Relaxed point defects in AuO (C2/m)

Each is one defect in a periodic cell, named by the atoms that it adds and removes. Nearby atoms may have rearranged, and its site needn't be the most stable one. Unless it was free, the lattice is the bulk crystal's, which may come from another functional.

One interstitial Li atom (Au30LiO30, charge +1), relaxed in r2SCAN+rVV10:
61
Lattice="-7.4804 0 5.8141 -1.9895 7.6505 -6.2675 -1.9895 -7.6505 -6.2675" pbc="T T T"
O -4.997 0.021 -10.77
Au -7.693 0.003 -9.606
Au -4.635 -1.529 -9.516
Au -4.606 1.53 -9.472
O -7.281 -1.53 -8.343
O -7.331 1.546 -8.345
O -4.287 -3.042 -8.226
O -4.283 -0.016 -8.223
O -4.232 3.015 -8.152
Au -8.29 -1.529 -6.601
Au -8.293 1.579 -6.576
Au -2.557 -1.528 -6.501
Au -5.203 -3.06 -6.416
Au -5.2 0.001 -6.414
Au -5.198 3.039 -6.387
Au -2.091 -4.566 -6.268
Au -2.101 1.503 -6.269
Au -1.99 -7.615 -6.231
Au -1.992 4.553 -6.233
O -9.342 -1.529 -4.892
O -9.277 1.607 -4.826
O -6.138 -3.065 -4.624
O -6.15 0.002 -4.629
O -6.15 3.073 -4.607
O -6.041 6.122 -4.619
O -3.011 4.571 -4.504
O -2.953 -4.558 -4.443
O -2.616 -1.531 -4.422
O -2.965 1.496 -4.445
Au -9.007 -3.067 -3.605
Au -9.012 0.011 -3.605
Au -8.875 3.063 -3.481
Au -5.741 -4.589 -3.356
Au -5.727 -1.529 -3.378
Au -5.751 1.532 -3.364
Au -5.706 4.59 -3.342
Au -2.624 3.062 -3.209
Au -2.517 -3.073 -3.135
Au -2.523 0.015 -3.137
O -8.666 -4.538 -2.255
O -8.828 -1.526 -2.339
O -8.669 1.484 -2.254
O -5.277 -3.053 -2.131
O -5.292 0.002 -2.134
O -5.352 3.047 -2.083
O -8.431 4.521 -2.13
O -2.096 -1.526 -1.883
O -2.254 1.581 -1.888
Au -6.088 -3.06 -0.285
Au -6.097 0.006 -0.285
Au -6.309 3.018 -0.312
Au -3.074 -1.526 -0.118
Au -3.213 1.555 -0.119
Li -8.164 -1.533 0.828
O -7.282 2.983 1.444
O -7.009 -2.993 1.528
O -7.011 -0.072 1.532
O -4.154 1.52 1.668
Au -6.885 1.527 2.79
Au -6.668 -1.532 2.911
O -6.442 0.069 4.138

One interstitial Zn atom (Au30O30Zn, charge +2), relaxed in r2SCAN+rVV10:
61
Lattice="-7.4804 0 5.8141 -1.9895 7.6505 -6.2675 -1.9895 -7.6505 -6.2675" pbc="T T T"
O -4.987 0.045 -10.74
Au -4.628 -1.512 -9.493
Au -4.533 1.548 -9.455
O -7.282 1.505 -8.375
O -7.341 -1.54 -8.338
O -4.253 -3.021 -8.205
O -4.288 -0.005 -8.19
O -4.072 3.037 -8.159
Au -8.336 -1.53 -6.584
Au -8.21 1.499 -6.585
Au -5.205 -3.071 -6.416
Au -5.256 0.01 -6.407
Au -5.077 3.049 -6.401
Au -1.992 4.59 -6.251
Au -2.045 -7.619 -6.242
Au -2.671 -1.502 -6.233
Au -2.035 1.521 -6.234
O -9.337 -1.52 -4.838
O -9.161 1.558 -4.815
O -6.121 -3.082 -4.614
O -6.182 -0.011 -4.602
O -6.085 3.067 -4.643
O -6.136 6.106 -4.611
O -2.964 4.584 -4.489
O -2.851 -4.545 -4.431
O -2.921 1.52 -4.424
O -3.117 -1.517 -4.264
Au -8.99 -3.063 -3.566
Au -8.996 0.015 -3.547
Au -8.828 3.055 -3.487
Au -5.697 -4.624 -3.379
Au -5.735 1.532 -3.372
Au -5.714 4.585 -3.352
Au -5.73 7.631 -3.352
Au -5.739 -1.545 -3.35
Au -2.556 3.079 -3.194
Au -2.511 -3.05 -3.109
Au -2.551 0.028 -3.107
O -8.573 -4.534 -2.24
O -8.982 -1.532 -2.229
O -8.615 1.495 -2.218
O -8.499 4.583 -2.194
O -5.205 -3.106 -2.144
O -5.32 0.021 -2.105
O -5.281 3.053 -2.114
O -2.131 1.588 -1.888
O -2.161 -1.506 -1.841
Zn -7.729 -1.709 -0.732
Au -9.447 -4.549 -0.426
Au -6.14 0.124 -0.266
Au -6.198 3.068 -0.323
Au -5.91 -3.22 -0.247
Au -3.148 -1.524 -0.094
Au -3.129 1.545 -0.129
O -7.158 3.034 1.439
O -6.988 -3.063 1.483
O -7.117 0.01 1.501
O -4.128 1.498 1.631
Au -6.81 -1.523 2.8
Au -6.862 1.546 2.779
O -6.569 0.028 4.082

One interstitial Zn atom (Au30O30Zn), relaxed in r2SCAN+rVV10:
61
Lattice="-7.4804 0 5.8141 -1.9895 7.6505 -6.2675 -1.9895 -7.6505 -6.2675" pbc="T T T"
O -5.065 0.051 -10.731
Au -4.622 -1.529 -9.519
Au -4.631 1.533 -9.43
O -4.249 -3.031 -8.217
O -4.281 -0.03 -8.201
O -4.264 2.993 -8.087
Au -8.17 -1.531 -6.668
Au -8.289 1.485 -6.641
Au -5.163 -3.038 -6.413
Au -5.212 -0.028 -6.407
Au -5.294 3.016 -6.368
Au -2.111 -4.48 -6.268
Au -2.162 1.403 -6.272
Au -2.123 -7.336 -6.204
Au -2.066 4.255 -6.203
O -9.276 -1.544 -4.984
O -9.37 1.476 -4.935
O -6.118 -3.052 -4.625
O -6.161 -0.019 -4.614
O -6.286 3.044 -4.613
O -3.044 4.539 -4.479
O -2.919 -4.523 -4.398
O -2.303 -1.533 -4.35
O -2.961 1.459 -4.399
Au -8.986 -3.041 -3.656
Au -9.012 -0.043 -3.656
Au -8.968 2.924 -3.579
Au -5.738 -4.598 -3.381
Au -5.671 -1.533 -3.371
Au -5.753 1.533 -3.381
Au -5.786 4.596 -3.417
Au -2.644 3.057 -3.172
Au -2.448 -3.077 -3.059
Au -2.471 0.016 -3.064
O -8.639 -1.538 -2.38
O -8.695 -4.482 -2.284
O -8.735 1.396 -2.28
Au -8.479 6.104 -2.256
O -5.194 -3.083 -2.155
O -5.302 3.089 -2.16
O -5.234 6.121 -2.199
O -5.322 -6.151 -2.145
O -5.226 0.021 -2.146
O -8.438 4.113 -2.092
O -2.062 -1.522 -1.782
O -2.315 1.596 -1.826
Au -9.444 -1.537 -0.537
Au -6.191 -3.227 -0.406
Au -6.24 0.16 -0.408
Au -6.258 3.1 -0.377
Au -3.171 -1.523 -0.102
Au -3.331 1.57 -0.1
O -7.271 -3.337 1.293
O -7.331 0.265 1.285
O -7.34 3.094 1.328
O -4.267 -1.529 1.594
Zn -7.527 -1.54 1.708
O -4.309 1.544 1.664
Au -6.99 1.641 2.685
Au -3.806 -0.006 2.858
O -6.506 0.44 4.176

One interstitial Zn atom (Au30O30Zn, charge +1, atomic moments summing to 0.9 μB), loosely relaxed in r2SCAN+rVV10:
61
Lattice="-7.4804 0 5.8141 -1.9895 7.6505 -6.2675 -1.9895 -7.6505 -6.2675" pbc="T T T"
Au -3.987 -0.002 -12.52
O -5.004 0.01 -10.791
Au -4.674 -1.538 -9.515
Au -4.664 1.55 -9.512
O -7.381 -1.513 -8.311
O -4.288 -3.052 -8.217
O -4.616 0.02 -8.216
O -4.307 3.027 -8.171
Au -8.373 -1.544 -6.53
Au -5.723 0.141 -6.484
Au -8.362 1.511 -6.537
Au -5.215 -3.132 -6.434
Au -5.227 3.085 -6.395
Au -2.04 1.502 -6.223
Au -3.455 -1.041 -6.047
O -9.331 -1.56 -4.736
O -9.286 1.488 -4.741
O -6.083 -3.063 -4.622
O -6.126 3.095 -4.596
O -6.041 6.126 -4.644
O -2.789 -4.514 -4.508
O -2.056 -1.55 -4.508
O -6.33 0.037 -4.538
O -2.847 4.536 -4.517
O -2.876 1.465 -4.41
Au -8.907 -3.073 -3.47
Au -8.847 3.021 -3.484
Au -5.697 -4.582 -3.355
Au -5.714 -1.511 -3.372
Au -9.003 -0.038 -3.44
Au -5.751 -7.647 -3.339
Au -5.768 1.561 -3.332
Au -5.695 4.614 -3.34
Au -2.325 -3.068 -3.178
Au -2.571 3.038 -3.192
Au -2.329 -0.023 -3.14
O -8.418 -4.577 -2.22
O -5.177 -3.042 -2.15
O -8.611 1.486 -2.183
O -8.392 4.543 -2.216
O -5.427 -6.114 -2.063
O -8.837 -1.571 -2.125
O -5.352 0.019 -2.101
O -5.305 3.087 -2.079
O -1.974 -1.559 -1.859
O -2.306 1.541 -1.862
Au -9.313 -4.553 -0.437
Au -9.33 4.544 -0.441
Au -6.019 -3.089 -0.307
Zn -8.238 -1.771 -0.278
Au -6.229 0.022 -0.288
Au -6.226 3.076 -0.283
Au -3.015 -1.54 -0.122
Au -3.267 1.524 -0.113
O -6.997 -3.066 1.477
O -7.117 -0.02 1.518
O -7.158 3.045 1.499
O -4.178 1.532 1.678
Au -6.729 -1.545 2.806
Au -6.825 1.528 2.797
O -6.478 0.005 4.093

One interstitial F atom (Au30FO30, charge -1), loosely relaxed in r2SCAN+rVV10:
61
Lattice="-7.4804 0 5.8141 -1.9895 7.6505 -6.2675 -1.9895 -7.6505 -6.2675" pbc="T T T"
O -5.05 0.039 -10.677
Au -7.714 0.005 -9.605
Au -4.581 1.596 -9.467
Au -4.584 -1.477 -9.43
O -7.295 -1.503 -8.314
O -4.076 3.14 -8.256
O -4.161 -3.006 -8.166
O -4.245 0.073 -8.174
Au -8.29 -1.51 -6.561
Au -8.272 1.577 -6.551
Au -5.171 -3.033 -6.409
Au -5.215 0.043 -6.388
Au -4.991 3.112 -6.439
Au -2.115 -4.618 -6.273
Au -2.483 -1.396 -6.292
Au -2.207 1.516 -6.198
O -9.303 -1.525 -4.825
O -6.216 -3.068 -4.679
O -9.138 1.611 -4.74
O -6.232 0.036 -4.629
O -5.873 3.065 -4.622
O -8.194 4.54 -4.561
O -5.939 6.115 -4.607
O -3.018 -4.537 -4.467
O -3.231 -1.446 -4.38
O -3.08 1.584 -4.388
O -2.928 4.636 -4.444
Au -8.999 -3.067 -3.533
Au -9.023 0.001 -3.517
Au -5.81 -4.596 -3.407
Au -5.876 -1.532 -3.394
Au -8.665 3.041 -3.378
Au -5.74 1.52 -3.34
Au -5.595 4.589 -3.325
Au -2.579 -2.995 -3.231
Au -2.648 0.048 -3.158
Au -2.569 3.11 -3.159
O -8.667 -4.594 -2.244
O -5.371 -3.063 -2.194
O -8.92 -1.518 -2.227
O -8.763 1.454 -2.15
O -5.411 -6.083 -2.097
O -5.49 -0.043 -2.085
O -5.255 3.029 -2.066
O -8.331 4.58 -2.078
O -2.155 -1.488 -1.954
O -2.188 1.566 -1.899
Au -9.399 4.606 -0.375
Au -5.938 -3.107 -0.271
Au -6.353 -0.058 -0.272
Au -6.217 3.024 -0.298
Au -3.071 -1.514 -0.151
Au -3.177 1.528 -0.133
Au -0.182 0.041 0.053
F -8.253 -2.56 0.423
O -7.205 3.021 1.447
O -7.205 -0.09 1.542
O -4.175 1.489 1.627
Au -6.953 1.504 2.762
Au -6.708 -1.564 2.859
O -6.733 0.029 4.102

One interstitial F atom (Au60FO60, atomic moments summing to 0.9 μB), relaxed in r2SCAN+rVV10:
121
Lattice="-2.3342 0 12.2327 8.3029 -7.6505 6.5698 8.3029 7.6505 6.5698" pbc="T T T"
O 2.219 -1.535 1.931
O 2.224 1.524 1.93
Au 2.583 -0.004 3.203
O -0.165 0.175 4.365
O 2.953 -1.533 4.477
O 2.95 1.525 4.475
Au 2.013 -1.534 6.263
Au 2.01 1.523 6.262
Au 5.133 -3.061 6.419
Au 5.133 0.002 6.42
Au 5.156 3.072 6.43
Au 8.302 -7.642 6.571
Au 8.304 -4.544 6.573
Au 8.303 -1.531 6.572
Au 8.301 4.578 6.571
O 1.033 -1.535 8.025
O 1.05 1.531 8.039
O 4.194 -3.064 8.207
O 4.195 0.007 8.209
O 4.222 3.073 8.217
O 7.324 -4.548 8.33
O 7.313 -1.531 8.327
O 7.325 1.486 8.326
O 7.448 4.578 8.409
O 10.518 -3.064 8.501
O 10.519 -0.002 8.502
O 10.524 3.06 8.502
Au 1.379 -0.009 9.306
Au 4.557 -4.59 9.481
Au 4.544 -1.529 9.479
Au 4.557 1.534 9.485
Au 4.584 4.596 9.493
Au 7.754 -6.059 9.612
Au 7.694 -3.036 9.612
Au 7.695 -0.025 9.611
Au 7.751 2.997 9.609
Au 10.883 -4.596 9.774
Au 10.877 -1.533 9.774
Au 10.883 1.53 9.775
Au 10.884 4.588 9.774
Au 7.771 6.119 9.75
O -1.482 0.011 10.397
O 1.735 -1.534 10.582
O 1.75 1.512 10.584
O 4.907 -3.057 10.755
O 4.908 -0.001 10.757
O 4.92 3.059 10.762
O 8.094 -4.515 10.907
O 8.077 -1.53 10.906
O 8.096 1.456 10.904
O 8.135 4.413 10.932
O 11.239 -3.063 11.046
O 11.24 -0.003 11.046
O 11.248 3.059 11.048
Au 0.798 -1.534 12.368
Au 0.818 1.515 12.373
Au 3.966 -3.059 12.539
Au 3.964 0.002 12.539
Au 3.963 3.065 12.542
Au 7.14 -7.125 12.688
Au 7.145 -4.455 12.689
Au 7.14 -1.531 12.687
Au 7.146 1.393 12.686
Au 7.133 4.062 12.684
F 7.081 6.119 12.663
Au 10.311 -3.063 12.835
Au 10.31 -0.003 12.835
Au 10.306 3.061 12.833
Au 13.472 -1.528 13.005
Au 13.463 1.52 12.998
O 3.037 -3.059 14.328
O 3.037 0.001 14.328
O 3.025 3.064 14.329
O 6.139 4.41 14.439
O 6.192 -4.517 14.469
O 6.201 -1.533 14.467
O 6.192 1.452 14.465
O 9.368 -3.062 14.618
O 9.368 -0.006 14.619
O 9.349 3.05 14.613
O 12.529 -1.529 14.788
O 12.527 1.519 14.783
O 15.757 0.01 14.981
Au 3.397 -4.591 15.598
Au 3.398 -1.529 15.601
Au 3.395 1.534 15.601
Au 3.39 4.593 15.603
Au 6.499 6.119 15.624
Au 6.527 -6.058 15.766
Au 6.583 -3.037 15.764
Au 6.582 -0.026 15.762
Au 6.522 2.995 15.763
Au 9.717 -4.597 15.889
Au 9.729 -1.534 15.896
Au 9.717 1.528 15.892
Au 9.681 4.591 15.878
Au 12.888 -0.003 16.062
O 3.756 -3.06 16.872
O 3.756 0.002 16.874
O 3.751 3.064 16.875
O 6.958 -1.531 17.049
O 6.952 1.485 17.046
O 6.814 4.576 16.965
O 6.953 -4.546 17.05
O 10.076 -3.071 17.166
O 10.078 0.002 17.167
O 10.051 3.072 17.157
O 13.219 -1.528 17.344
O 13.227 1.536 17.328
Au 5.974 1.482 18.804
Au 9.118 3.07 18.945
Au 9.14 -3.065 18.955
Au 9.141 -0.001 18.956
Au 12.243 -1.528 19.109
Au 12.272 1.527 19.108
O 11.315 -1.528 20.902
O 11.334 1.53 20.895
O 14.446 0.179 21.012
Au 11.695 0.001 22.17
O 12.055 -1.527 23.444
O 12.059 1.53 23.442
